Relaxed structures from a DFT study of interstitial Co at the Lomer edge dislocation in Si (Fd-3m)

They can include metastable forms and reference structures, such as a clean host or a free molecule. Learned potentials proposed many of the starting structures, and made any amorphous part.

The defect in the dipole's cell (CoSi560, net moment 1 μB), relaxed in r2SCAN:
561
Lattice="19.118 -19.3038 -1.9265 19.1181 19.3038 1.9234 0 0 15.3992" pbc="T T T"
Si 19.186 -17.249 -0.001
Si 21.206 -15.868 -0.002
Si 17.374 -15.843 -0.001
Si 15.889 -11.679 -0.001
Si 19.623 -11.742 -0.002
Si 23.465 -11.737 -0.003
Si 12.119 -11.555 -0.001
Si 25.447 -10.375 -0.003
Si 10.193 -10.282 0
Si 14.045 -10.293 -0.001
Si 17.78 -10.318 -0.002
Si 21.548 -10.349 -0.003
Si 8.273 -6.466 -0.001
Si 12.117 -6.466 -0.001
Si 15.828 -6.307 -0.001
Si 19.535 -6.191 -0.001
Si 23.397 -6.174 -0.004
Si 31.282 -6.051 -0.008
Si 27.354 -6.047 -0.005
Si 10.195 -5.234 -0.001
Si 6.49 -5.017 -0.001
Si 13.901 -5.018 -0.001
Si 17.582 -4.814 -0.001
Si 21.402 -4.803 0
Si 25.291 -4.752 -0.007
Si 33.335 -4.742 -0.003
Si 29.324 -4.596 -0.013
Si 9.005 -1.241 -0.001
Si 11.387 -1.241 0
Si 5.408 -0.763 0
Si 14.984 -0.762 -0.001
Si 1.534 -0.707 0
Si 18.859 -0.707 0
Si 22.738 -0.659 0.004
Si 35.894 -0.665 -0.002
Si 26.671 -0.574 0.006
Si 31.949 -0.545 -0.001
Si 18.836 -18.593 1.923
Si 17.569 -14.487 1.923
Si 21.388 -14.498 1.923
Si 19.523 -13.109 1.923
Si 23.391 -13.139 1.922
Si 15.818 -12.992 1.923
Si 10.195 -9.002 1.924
Si 14.048 -9.008 1.923
Si 17.782 -8.982 1.923
Si 21.55 -8.958 1.922
Si 25.449 -8.94 1.922
Si 29.314 -8.935 1.922
Si 8.262 -7.74 1.924
Si 12.128 -7.74 1.924
Si 15.893 -7.621 1.924
Si 19.629 -7.561 1.923
Si 23.47 -7.575 1.922
Si 27.378 -7.492 1.921
Si 10.196 -3.989 1.924
Si 6.584 -3.716 1.924
Si 13.81 -3.717 1.924
Si 17.397 -3.456 1.924
Si 21.23 -3.43 1.927
Si 25.174 -3.36 1.918
Si 33.46 -3.343 1.924
Si 29.335 -3.146 1.908
Si 8.507 -2.474 1.924
Si 11.886 -2.475 1.924
Si 4.985 -2.096 1.925
Si 15.409 -2.096 1.923
Si 19.209 -2.051 1.925
Si 23.078 -2.017 1.925
Si 27.102 -1.959 1.903
Si 35.563 -2.02 1.922
Si 31.563 -1.899 1.922
Si 7.937 1.896 1.924
Si 12.455 1.895 1.924
Si 3.931 2.022 1.925
Si 16.462 2.023 1.924
Si 20.325 2.064 1.921
Si 24.119 2.109 1.949
Si 34.5 2.1 1.923
Si 27.569 2.478 1.916
Si 30.975 2.484 1.925
Si 10.195 3.108 1.924
Si 6.039 3.341 1.924
Si 14.351 3.341 1.924
Si 18.302 3.44 1.923
Si 22.136 3.472 1.926
Si 32.903 3.724 1.922
Si 25.672 3.794 1.856
Si 29.273 3.987 1.932
Si 8.257 7.478 1.924
Si 12.133 7.478 1.924
Si 16.04 7.568 1.924
Si 19.88 7.568 1.922
Si 23.609 7.631 1.926
Si 27.379 7.759 1.927
Si 10.195 8.92 1.923
Si 14.06 8.929 1.923
Si 17.955 8.959 1.923
Si 21.721 8.993 1.923
Si 25.453 9.017 1.924
Si 23.68 13 1.923
Si 16.11 13.137 1.924
Si 19.974 13.114 1.924
Si 18.109 14.5 1.924
Si 21.926 14.492 1.923
Si 19.186 -17.249 3.847
Si 21.206 -15.868 3.847
Si 17.374 -15.843 3.847
Si 15.889 -11.679 3.848
Si 19.623 -11.742 3.848
Si 23.466 -11.737 3.847
Si 12.119 -11.555 3.848
Si 25.447 -10.375 3.847
Si 10.193 -10.282 3.848
Si 14.045 -10.293 3.848
Si 17.78 -10.319 3.848
Si 21.548 -10.349 3.847
Si 8.274 -6.467 3.849
Si 12.117 -6.466 3.849
Si 15.828 -6.308 3.849
Si 19.534 -6.193 3.848
Si 23.399 -6.173 3.847
Si 27.355 -6.047 3.847
Si 31.28 -6.048 3.847
Si 10.195 -5.234 3.849
Si 6.491 -5.018 3.849
Si 13.901 -5.018 3.849
Si 17.582 -4.815 3.848
Si 21.401 -4.807 3.848
Si 25.294 -4.753 3.847
Si 33.336 -4.743 3.847
Si 29.321 -4.59 3.847
Si 9.005 -1.24 3.848
Si 11.389 -1.241 3.849
Si 5.407 -0.762 3.849
Si 14.988 -0.761 3.848
Si 1.531 -0.707 3.849
Si 18.87 -0.703 3.848
Si 26.72 -0.677 3.848
Si 35.885 -0.663 3.846
Si 22.752 -0.644 3.847
Si 31.922 -0.536 3.847
Si 7.543 0.546 3.849
Si 12.85 0.546 3.849
Si 3.597 0.669 3.849
Si 16.799 0.67 3.848
Si 20.679 0.726 3.848
Si 24.647 0.671 3.849
Si 34.071 0.766 3.846
Si 28.044 1.219 3.847
Si 30.458 1.262 3.847
Co 25.802 2.587 3.848
Si 10.194 4.569 3.849
Si 6.166 4.739 3.849
Si 14.222 4.739 3.849
Si 18.115 4.809 3.848
Si 21.92 4.822 3.848
Si 25.596 5.039 3.847
Si 33.006 5.025 3.847
Si 29.299 5.243 3.847
Si 8.23 6.031 3.849
Si 12.158 6.031 3.849
Si 16.113 6.166 3.849
Si 19.974 6.203 3.848
Si 23.668 6.313 3.848
Si 27.382 6.477 3.848
Si 31.223 6.473 3.847
Si 17.956 10.349 3.849
Si 21.722 10.328 3.848
Si 25.455 10.302 3.848
Si 14.061 10.364 3.848
Si 16.037 11.734 3.849
Si 19.876 11.747 3.848
Si 23.612 11.688 3.848
Si 12.134 11.811 3.847
Si 22.115 15.848 3.848
Si 18.287 15.871 3.849
Si 20.304 17.253 3.848
Si 24.119 2.109 5.748
Si 18.84 -18.593 5.773
Si 17.57 -14.487 5.772
Si 21.388 -14.498 5.772
Si 19.524 -13.109 5.772
Si 23.391 -13.139 5.772
Si 15.819 -12.992 5.773
Si 10.195 -9.004 5.774
Si 14.048 -9.008 5.773
Si 17.782 -8.982 5.773
Si 21.55 -8.959 5.772
Si 25.449 -8.94 5.773
Si 29.314 -8.935 5.773
Si 8.261 -7.741 5.774
Si 12.127 -7.741 5.773
Si 15.893 -7.622 5.773
Si 19.628 -7.561 5.773
Si 23.469 -7.575 5.773
Si 27.378 -7.493 5.773
Si 10.196 -3.988 5.773
Si 6.584 -3.716 5.773
Si 13.81 -3.716 5.773
Si 17.397 -3.457 5.772
Si 21.23 -3.43 5.769
Si 25.174 -3.361 5.776
Si 33.46 -3.342 5.771
Si 29.335 -3.146 5.786
Si 8.507 -2.473 5.773
Si 11.886 -2.474 5.774
Si 4.984 -2.095 5.774
Si 15.41 -2.095 5.772
Si 19.209 -2.051 5.771
Si 23.079 -2.017 5.77
Si 27.102 -1.96 5.792
Si 35.563 -2.019 5.771
Si 31.562 -1.899 5.772
Si 7.937 1.896 5.774
Si 12.454 1.895 5.773
Si 3.931 2.022 5.774
Si 16.462 2.023 5.773
Si 20.325 2.064 5.775
Si 34.501 2.1 5.77
Si 27.569 2.478 5.777
Si 30.975 2.484 5.77
Si 10.195 3.108 5.774
Si 6.039 3.341 5.774
Si 14.351 3.341 5.774
Si 18.302 3.44 5.774
Si 22.136 3.472 5.77
Si 32.903 3.724 5.772
Si 25.672 3.795 5.839
Si 29.273 3.987 5.763
Si 8.257 7.479 5.774
Si 12.133 7.478 5.774
Si 16.04 7.568 5.774
Si 19.88 7.568 5.774
Si 23.609 7.631 5.769
Si 27.379 7.759 5.768
Si 10.195 8.92 5.774
Si 14.06 8.93 5.774
Si 17.955 8.959 5.774
Si 21.721 8.993 5.773
Si 25.453 9.017 5.772
Si 23.68 13 5.773
Si 16.111 13.136 5.774
Si 19.974 13.113 5.773
Si 18.109 14.5 5.773
Si 21.926 14.492 5.773
Si 19.191 -17.249 7.697
Si 21.209 -15.868 7.697
Si 17.382 -15.843 7.697
Si 15.889 -11.68 7.699
Si 19.623 -11.742 7.697
Si 23.466 -11.737 7.697
Si 12.119 -11.558 7.697
Si 25.447 -10.375 7.697
Si 10.198 -10.279 7.702
Si 14.044 -10.295 7.697
Si 17.78 -10.319 7.698
Si 21.548 -10.349 7.697
Si 8.274 -6.465 7.698
Si 12.118 -6.464 7.697
Si 15.828 -6.308 7.698
Si 19.535 -6.191 7.696
Si 23.397 -6.174 7.699
Si 31.282 -6.051 7.703
Si 27.354 -6.047 7.7
Si 10.195 -5.233 7.698
Si 6.491 -5.016 7.698
Si 13.902 -5.017 7.697
Si 17.582 -4.814 7.697
Si 21.402 -4.803 7.695
Si 25.291 -4.753 7.701
Si 33.335 -4.741 7.697
Si 29.324 -4.596 7.707
Si 9.005 -1.24 7.698
Si 11.387 -1.241 7.699
Si 5.408 -0.763 7.699
Si 14.984 -0.762 7.697
Si 1.534 -0.707 7.699
Si 18.86 -0.707 7.696
Si 22.738 -0.659 7.691
Si 35.894 -0.665 7.696
Si 26.671 -0.574 7.689
Si 31.949 -0.544 7.695
Si 7.544 0.546 7.699
Si 12.847 0.546 7.698
Si 3.599 0.669 7.699
Si 16.793 0.669 7.697
Si 20.669 0.713 7.695
Si 24.556 0.766 7.675
Si 34.084 0.767 7.696
Si 28.102 1.23 7.689
Si 30.486 1.244 7.692
Si 10.195 4.569 7.699
Si 6.166 4.739 7.698
Si 14.223 4.738 7.699
Si 18.117 4.809 7.699
Si 21.93 4.821 7.698
Si 33.008 5.025 7.696
Si 25.606 5.08 7.745
Si 29.3 5.233 7.692
Si 8.231 6.031 7.699
Si 12.158 6.031 7.699
Si 16.114 6.166 7.699
Si 19.979 6.201 7.699
Si 23.663 6.335 7.704
Si 27.403 6.501 7.703
Si 31.222 6.469 7.693
Si 17.956 10.349 7.699
Si 21.722 10.328 7.698
Si 25.455 10.3 7.697
Si 14.061 10.364 7.699
Si 16.037 11.734 7.699
Si 19.876 11.747 7.698
Si 23.612 11.688 7.698
Si 12.134 11.811 7.7
Si 22.115 15.848 7.698
Si 18.287 15.872 7.697
Si 20.304 17.253 7.697
Si 18.843 -18.592 9.623
Si 17.572 -14.487 9.623
Si 21.389 -14.498 9.622
Si 19.525 -13.109 9.622
Si 23.392 -13.139 9.622
Si 15.819 -12.994 9.623
Si 10.199 -8.996 9.623
Si 14.047 -9.01 9.623
Si 17.783 -8.981 9.623
Si 21.549 -8.959 9.623
Si 25.448 -8.941 9.623
Si 29.314 -8.935 9.623
Si 8.263 -7.738 9.624
Si 12.131 -7.736 9.623
Si 15.892 -7.622 9.623
Si 19.629 -7.559 9.622
Si 23.468 -7.576 9.623
Si 27.377 -7.493 9.624
Si 10.195 -3.989 9.623
Si 6.583 -3.716 9.623
Si 13.808 -3.717 9.623
Si 17.394 -3.457 9.622
Si 21.223 -3.432 9.621
Si 25.165 -3.348 9.622
Si 33.459 -3.342 9.622
Si 29.316 -3.121 9.623
Si 8.507 -2.474 9.623
Si 11.885 -2.475 9.624
Si 4.984 -2.095 9.624
Si 15.407 -2.095 9.622
Si 19.204 -2.051 9.622
Si 23.065 -2.015 9.619
Si 35.563 -2.019 9.621
Si 27.063 -1.906 9.625
Si 31.563 -1.896 9.622
Si 7.937 1.895 9.623
Si 12.453 1.895 9.623
Si 3.933 2.022 9.624
Si 16.457 2.022 9.623
Si 20.315 2.054 9.621
Si 24.113 2.094 9.611
Si 34.512 2.099 9.62
Si 27.618 2.473 9.617
Si 30.993 2.476 9.618
Si 10.195 3.108 9.623
Si 6.04 3.341 9.623
Si 14.349 3.341 9.623
Si 18.298 3.437 9.622
Si 22.125 3.46 9.62
Si 25.701 3.725 9.63
Si 32.915 3.722 9.62
Si 29.304 3.99 9.619
Si 8.257 7.478 9.624
Si 12.133 7.478 9.624
Si 16.04 7.568 9.624
Si 19.88 7.566 9.625
Si 23.607 7.64 9.631
Si 27.384 7.765 9.631
Si 10.195 8.92 9.624
Si 14.06 8.929 9.624
Si 17.956 8.958 9.625
Si 21.718 8.997 9.626
Si 25.455 9.02 9.625
Si 23.68 13.002 9.621
Si 16.11 13.138 9.623
Si 19.973 13.115 9.622
Si 18.108 14.501 9.622
Si 21.926 14.493 9.622
Si 19.191 -17.249 11.548
Si 21.209 -15.868 11.547
Si 17.382 -15.843 11.548
Si 15.889 -11.679 11.548
Si 19.622 -11.742 11.548
Si 23.465 -11.737 11.547
Si 12.119 -11.558 11.55
Si 21.547 -10.35 11.547
Si 25.447 -10.376 11.547
Si 10.198 -10.278 11.545
Si 14.044 -10.294 11.549
Si 17.78 -10.318 11.548
Si 8.273 -6.465 11.55
Si 12.118 -6.464 11.549
Si 15.827 -6.308 11.548
Si 19.534 -6.191 11.547
Si 23.397 -6.171 11.547
Si 27.351 -6.043 11.547
Si 31.277 -6.043 11.547
Si 10.195 -5.233 11.549
Si 6.49 -5.016 11.549
Si 13.902 -5.017 11.549
Si 17.581 -4.814 11.547
Si 21.4 -4.803 11.547
Si 25.289 -4.746 11.547
Si 33.334 -4.741 11.547
Si 29.315 -4.582 11.547
Si 9.005 -1.241 11.548
Si 11.387 -1.242 11.549
Si 5.408 -0.763 11.549
Si 14.982 -0.763 11.548
Si 1.535 -0.707 11.549
Si 18.855 -0.709 11.548
Si 22.729 -0.665 11.547
Si 35.897 -0.666 11.546
Si 26.667 -0.551 11.547
Si 31.955 -0.545 11.547
Si 7.544 0.546 11.549
Si 12.846 0.545 11.548
Si 3.6 0.669 11.549
Si 16.791 0.669 11.548
Si 20.664 0.712 11.547
Si 24.535 0.768 11.548
Si 34.089 0.767 11.546
Si 28.118 1.243 11.546
Si 30.499 1.246 11.547
Si 10.195 4.569 11.548
Si 6.167 4.738 11.548
Si 14.223 4.738 11.549
Si 18.117 4.807 11.548
Si 21.933 4.814 11.548
Si 25.606 5.033 11.547
Si 33.009 5.022 11.547
Si 29.306 5.235 11.547
Si 8.231 6.03 11.548
Si 12.158 6.03 11.548
Si 16.115 6.165 11.548
Si 19.981 6.196 11.548
Si 23.677 6.317 11.547
Si 27.392 6.478 11.547
Si 31.226 6.471 11.547
Si 21.719 10.334 11.547
Si 25.456 10.306 11.547
Si 17.955 10.35 11.548
Si 16.036 11.735 11.549
Si 23.611 11.691 11.547
Si 19.873 11.751 11.548
Si 22.115 15.848 11.548
Si 18.287 15.871 11.548
Si 20.304 17.253 11.547
Si 14.061 10.362 11.55
Si 12.136 11.809 11.552
Si 18.84 -18.593 13.473
Si 17.57 -14.487 13.473
Si 21.388 -14.498 13.472
Si 19.524 -13.109 13.473
Si 23.391 -13.139 13.472
Si 15.819 -12.992 13.473
Si 10.195 -9.004 13.473
Si 14.048 -9.008 13.473
Si 17.783 -8.981 13.473
Si 21.549 -8.959 13.471
Si 25.448 -8.941 13.471
Si 29.314 -8.935 13.471
Si 8.261 -7.741 13.474
Si 12.127 -7.74 13.473
Si 15.893 -7.621 13.473
Si 19.629 -7.559 13.473
Si 23.468 -7.575 13.471
Si 27.377 -7.493 13.47
Si 10.195 -3.988 13.474
Si 6.583 -3.716 13.474
Si 13.809 -3.716 13.474
Si 17.394 -3.457 13.473
Si 21.223 -3.432 13.474
Si 25.165 -3.348 13.471
Si 33.459 -3.342 13.472
Si 29.316 -3.121 13.471
Si 8.507 -2.473 13.473
Si 11.885 -2.475 13.474
Si 4.984 -2.095 13.474
Si 15.407 -2.095 13.473
Si 19.204 -2.051 13.473
Si 23.065 -2.015 13.475
Si 35.563 -2.019 13.472
Si 27.063 -1.906 13.47
Si 31.563 -1.896 13.472
Si 7.937 1.895 13.474
Si 12.453 1.895 13.473
Si 3.933 2.022 13.474
Si 16.457 2.022 13.473
Si 20.315 2.054 13.474
Si 24.113 2.094 13.485
Si 34.512 2.099 13.472
Si 27.618 2.473 13.476
Si 30.993 2.476 13.476
Si 10.195 3.108 13.474
Si 6.04 3.341 13.473
Si 14.349 3.341 13.474
Si 18.298 3.437 13.473
Si 22.125 3.46 13.477
Si 25.701 3.726 13.464
Si 32.915 3.722 13.474
Si 29.304 3.99 13.475
Si 8.257 7.477 13.473
Si 12.133 7.477 13.473
Si 16.042 7.566 13.473
Si 19.881 7.567 13.471
Si 23.607 7.64 13.464
Si 27.384 7.765 13.463
Si 10.195 8.918 13.473
Si 14.062 8.927 13.473
Si 17.956 8.958 13.472
Si 21.718 8.997 13.469
Si 25.455 9.02 13.47
Si 23.68 13.002 13.473
Si 16.109 13.138 13.473
Si 19.973 13.115 13.474
Si 18.108 14.502 13.473
Si 21.925 14.493 13.473
Si 25.606 5.08 15.349
Si 7.544 0.546 15.399
Si 12.847 0.545 15.398
Si 3.599 0.669 15.399
Si 16.793 0.669 15.398
Si 20.669 0.713 15.4
Si 24.556 0.766 15.421
Si 34.084 0.767 15.397
Si 28.102 1.23 15.403
Si 30.486 1.244 15.403
Si 10.195 4.569 15.398
Si 6.166 4.738 15.398
Si 14.223 4.738 15.399
Si 18.118 4.809 15.398
Si 21.93 4.821 15.398
Si 33.008 5.025 15.397
Si 29.3 5.233 15.402
Si 8.231 6.03 15.398
Si 12.159 6.03 15.398
Si 16.114 6.165 15.398
Si 19.979 6.201 15.397
Si 23.663 6.335 15.39
Si 27.403 6.502 15.392
Si 31.222 6.469 15.4
Si 17.956 10.349 15.398
Si 21.722 10.328 15.397
Si 25.455 10.301 15.398
Si 14.062 10.362 15.396
Si 16.037 11.734 15.398
Si 19.876 11.747 15.398
Si 23.612 11.688 15.397
Si 12.136 11.809 15.395
Si 22.115 15.848 15.398
Si 18.287 15.871 15.399
Si 20.304 17.253 15.398
